Relaxed structures: Cmcm TlI(010) on Fd-3m Ge(111)

4 cells of TlI(010) on 7 of Ge(111), with [20-1] along [2-31]; the film is strained by +1.5% and −0.2% in the plane and −0.1% along its normal. The learned potential PET-MAD placed the film on the substrate, for up to three pairs of terminations. DFT then relaxed up to 6 Å on each side of the interface, with the rest of the substrate held and the rest of the film rigid, and the same atoms of each slab alone.

The interface (98 Ge, 7 H, 24 I and 24 Tl atoms), relaxed in r2SCAN+rVV10:
153
Lattice="-2.0004 10.3944 0 -8.0016 -6.9296 0 0 0 56" pbc="T T F"
H -7.991 -2.309 7.184
H -3.99 -2.309 7.184
H -5.991 1.156 7.184
H -1.99 1.156 7.184
H -7.991 4.621 7.184
H -3.99 4.621 7.184
H -1.99 8.085 7.184
Ge -7.993 -2.308 8.726
Ge -3.992 -2.308 8.726
Ge -5.992 1.157 8.726
Ge -1.992 1.157 8.726
Ge -7.993 4.622 8.726
Ge -3.992 4.622 8.726
Ge -1.992 8.086 8.726
Ge -7.994 -4.618 9.505
Ge -5.993 -1.153 9.505
Ge -1.992 -1.153 9.505
Ge -7.994 2.312 9.505
Ge -3.993 2.312 9.505
Ge -5.993 5.776 9.505
Ge -1.992 5.776 9.505
Ge -7.994 -4.619 11.95
Ge -5.994 -1.154 11.95
Ge -1.993 -1.154 11.95
Ge -7.994 2.31 11.95
Ge -3.993 2.31 11.95
Ge -5.994 5.775 11.95
Ge -1.993 5.775 11.95
Ge -5.994 -3.464 12.772
Ge -7.995 0 12.772
Ge -3.994 0 12.772
Ge -9.995 3.465 12.772
Ge -5.994 3.465 12.772
Ge -1.994 3.465 12.772
Ge -3.994 6.93 12.772
Ge -6.001 -3.465 15.221
Ge -8.002 0 15.221
Ge -4.001 0 15.221
Ge 0 0 15.221
Ge -6.001 3.465 15.221
Ge -2 3.465 15.221
Ge -4.001 6.93 15.221
Ge -8.002 -2.31 16.038
Ge -4.001 -2.31 16.038
Ge -6.001 1.155 16.038
Ge -2 1.155 16.038
Ge -8.002 4.62 16.038
Ge -4.001 4.62 16.038
Ge -2 8.084 16.038
Ge -8.002 -2.31 18.488
Ge -4.001 -2.31 18.488
Ge -6.001 1.155 18.488
Ge -2 1.155 18.488
Ge -8.002 4.62 18.488
Ge -4.001 4.62 18.488
Ge -2 8.084 18.488
Ge -8.002 -4.62 19.305
Ge -6.001 -1.155 19.305
Ge -2 -1.155 19.305
Ge -8.002 2.31 19.305
Ge -4.001 2.31 19.305
Ge -6.001 5.775 19.305
Ge -2 5.775 19.305
Ge -8.002 -4.62 21.755
Ge -6.001 -1.155 21.755
Ge -2 -1.155 21.755
Ge -8.002 2.31 21.755
Ge -4.001 2.31 21.755
Ge -6.001 5.775 21.755
Ge -2 5.775 21.755
Ge -6.001 -3.465 22.571
Ge -8.002 0 22.571
Ge -4.001 0 22.571
Ge 0 0 22.571
Ge -6.001 3.465 22.571
Ge -2 3.465 22.571
Ge -4.001 6.93 22.571
Ge -6.005 -3.462 25.048
Ge -8.001 0.012 25.022
Ge -3.998 -0.002 25.02
Ge -9.98 3.468 25.041
Ge -6.011 3.484 25.023
Ge -1.996 3.476 25.026
Ge -3.992 6.939 25.048
Ge -4 -2.306 25.848
Ge -5.992 1.166 25.792
Ge -1.987 1.155 25.801
Ge -4.004 4.613 25.846
Ge -7.998 -2.299 25.852
Ge -8.001 4.634 25.903
Ge -1.989 8.095 25.879
Ge -6.082 1.12 28.222
Ge -7.883 -2.266 28.335
Ge -4.053 -2.301 28.328
Ge -1.934 1.14 28.271
Ge -4.097 4.682 28.314
Ge -7.895 4.61 28.411
Ge -1.908 8.2 28.368
Ge -4.018 2.275 28.862
Ge -1.993 5.794 28.899
Ge -7.951 -4.603 29.03
Ge -2.009 -1.165 29.057
Ge -5.96 -1.084 29.306
Ge -7.898 2.322 29.36
Ge -5.976 5.859 29.37
I -4.038 1.845 31.561
I -2.256 5.738 31.601
Tl -2.663 -2.118 31.831
Tl -7.173 0.35 31.838
Tl -0.7 2.585 31.907
Tl -6.659 4.266 31.926
I -9.793 3.003 32.528
I -5.894 -2.961 32.599
I -2.791 -1.632 35.409
I -7.767 0.098 35.391
I -1.371 2.738 35.357
I -6.17 4.4 35.386
Tl -6.04 -2.957 35.825
Tl -9.529 3.142 35.763
Tl -2.988 5.775 35.845
Tl -4.527 1.37 35.859
Tl -8.523 -2.068 38.457
Tl -2.021 0.53 38.457
Tl -7.022 2.263 38.457
Tl -5.522 6.594 38.457
I -6.769 -5.098 38.834
I -5.268 -0.767 38.834
I -3.768 3.564 38.834
I -2.268 7.895 38.834
I -8.52 -2.066 41.781
I -2.018 0.533 41.781
I -7.019 2.265 41.781
I -5.519 6.596 41.781
Tl -6.772 -5.098 42.157
Tl -5.271 -0.767 42.157
Tl -3.771 3.564 42.157
Tl -2.271 7.895 42.157
Tl -2.777 -1.63 44.912
Tl -7.778 0.103 44.912
Tl -1.276 2.701 44.912
Tl -6.277 4.434 44.912
I -6.021 -2.928 45.247
I -4.521 1.403 45.247
I -9.522 3.136 45.247
I -3.021 5.734 45.247
I -2.776 -1.627 48.237
I -7.777 0.106 48.237
I -1.275 2.704 48.237
I -6.276 4.437 48.237
Tl -6.025 -2.931 48.546
Tl -4.525 1.4 48.546
Tl -9.526 3.132 48.546
Tl -3.024 5.731 48.546

The strained slab of Cmcm TlI(010) alone (24 I and 24 Tl atoms), relaxed in r2SCAN+rVV10:
48
Lattice="-2.0004 10.3944 0 -8.0016 -6.9296 0 0 0 30.24" pbc="T T F"
Tl -2.768 -1.634 6.881
Tl -7.769 0.099 6.881
Tl -1.268 2.697 6.881
Tl -6.269 4.43 6.881
I -6.02 -2.928 7.192
I -4.52 1.403 7.192
I -9.521 3.136 7.192
I -3.019 5.734 7.192
I -2.767 -1.632 10.179
I -7.768 0.1 10.179
I -1.266 2.699 10.179
I -6.267 4.431 10.179
Tl -6.022 -2.932 10.517
Tl -4.522 1.399 10.517
Tl -9.523 3.132 10.517
Tl -3.022 5.73 10.517
Tl -8.518 -2.071 13.27
Tl -2.017 0.528 13.27
Tl -7.018 2.26 13.27
Tl -5.518 6.591 13.27
I -6.764 -5.101 13.647
I -5.264 -0.77 13.647
I -3.764 3.561 13.647
I -2.263 7.892 13.647
I -8.515 -2.068 16.594
I -2.014 0.53 16.594
I -7.015 2.263 16.594
I -5.515 6.594 16.594
Tl -6.767 -5.101 16.97
Tl -5.267 -0.77 16.97
Tl -3.767 3.561 16.97
Tl -2.266 7.892 16.97
Tl -2.772 -1.632 19.725
Tl -7.773 0.1 19.725
Tl -1.272 2.699 19.725
Tl -6.273 4.431 19.725
I -6.017 -2.93 20.06
I -4.517 1.401 20.06
I -9.518 3.133 20.06
I -3.016 5.732 20.06
I -2.771 -1.629 23.049
I -7.772 0.103 23.049
I -1.271 2.702 23.049
I -6.272 4.434 23.049
Tl -6.021 -2.933 23.359
Tl -4.52 1.398 23.359
Tl -9.521 3.13 23.359
Tl -3.02 5.729 23.359
